Relaxed point defects in PbTe3 (P4/mmm)

Each is one defect in a periodic cell, named by the atoms that it adds and removes. Nearby atoms may have rearranged, and its site needn't be the most stable one. Unless it was free, the lattice is the bulk crystal's, which may come from another functional.

One interstitial H atom (HPb8Te24), relaxed in r2SCAN+rVV10 with the lattice free:
33
Lattice="9.1068 -0.0008 6.5509 9.0755 0.0118 -6.5076 -0.0099 9.0651 -6.5395" pbc="T T T"
Te 8.888 9.057 -9.759
Te 9.207 4.648 -9.747
Te 6.815 6.976 -9.706
Pb 9.06 0.053 -6.483
Te 6.792 2.335 -6.507
Pb 4.533 4.591 -6.477
Pb 9.072 4.592 -6.493
Pb 13.634 4.598 -6.483
Te 2.247 6.847 -6.494
Te 11.337 6.848 -6.493
Te 6.813 6.857 -6.392
Te 15.9 6.871 -6.43
Te 11.362 2.183 -3.52
Te 13.451 0.115 -3.237
Te 2.288 2.195 -3.196
Te 6.781 2.433 -3.223
Te 15.858 2.443 -3.187
Te 13.777 4.547 -3.203
Te 4.715 4.554 -3.222
Te 9.258 4.592 -3.232
Te 2.231 6.725 -3.241
Te 11.34 6.714 -3.223
Te 6.836 6.964 -3.163
Te 8.91 9.031 -3.214
H 11.346 2.275 -1.743
Te 2.283 2.309 -0.267
Pb 4.552 0.037 0.023
Pb 9.076 0.051 0.069
Pb 13.616 0.063 0.063
Te 6.81 2.329 0.085
Pb 9.093 4.584 0.056
Te 11.368 2.318 0.321
Te 13.513 0.08 3.322

One interstitial O atom (OPb16Te48), relaxed in r2SCAN+rVV10 with the lattice free:
65
Lattice="0.2075 -0.2135 -13.2118 -8.9008 -9.1181 -6.6106 -8.9389 8.9435 -6.3192" pbc="T T T"
Te -15.22 1.813 -23.196
Te -10.991 1.951 -19.813
Pb -13.226 -0.322 -19.655
Pb -8.759 -0.345 -19.671
Pb -8.607 -4.909 -19.578
Pb -13.179 -4.795 -19.645
Pb -8.738 4.184 -19.612
Te -10.966 -7.049 -19.389
Te -11.024 -2.503 -19.249
O -7.706 -5.773 -17.296
Te -15.635 1.893 -16.594
Te -6.672 -2.467 -16.356
Te -6.553 2.007 -16.364
Te -10.983 -6.832 -16.318
Te -8.983 -4.47 -16.299
Te -8.899 -0.092 -16.297
Te -13.468 -0.015 -16.342
Te -10.993 2.026 -16.304
Te -8.806 4.223 -16.324
Te -10.948 6.472 -16.277
Te -6.491 6.485 -16.325
Te -8.736 8.466 -16.302
Te -11.158 -2.321 -16.11
Te -6.635 -6.917 -13.933
Te -2.076 -2.496 -13.418
Te -11.072 -6.942 -13.286
Pb -4.349 -4.749 -13.266
Te -6.569 -2.431 -13.298
Te -6.566 2.074 -13.248
Te -11.044 -2.468 -13.098
Pb -4.293 -0.187 -13.087
Te -15.527 2.011 -13.058
Pb -13.32 -0.226 -13.011
Pb -8.829 4.323 -13.018
Pb -8.834 8.825 -13.019
Pb -8.768 -4.719 -12.937
Pb -8.797 -0.17 -12.943
Te -11.102 2.078 -12.842
Te -6.594 6.566 -12.795
Te -8.853 -9.05 -10.002
Te -4.403 -4.555 -10.012
Te -6.419 -2.355 -9.755
Te -4.431 -0.232 -9.799
Te -13.252 -4.657 -9.703
Te -8.874 -4.588 -9.656
Te -11.002 -2.574 -9.679
Te -13.301 -0.404 -9.719
Te -8.825 -0.208 -9.694
Te -11.134 2.076 -9.735
Te -6.629 2.109 -9.726
Te -13.228 4.199 -9.739
Te -8.787 4.298 -9.704
Te -4.49 4.296 -9.69
Te -6.636 6.498 -9.697
Te -11.148 6.567 -9.584
Pb -4.41 -4.571 -6.735
Te -6.704 6.67 -6.613
Pb -4.405 -0.101 -6.491
Te -2.155 -2.347 -6.381
Pb -4.441 4.391 -6.364
Te -6.677 -2.335 -6.179
Te -6.698 2.16 -6.232
Te -4.32 0.091 -3.197
Te -2.235 2.13 -3.165
Pb -0.021 0.001 -0.074
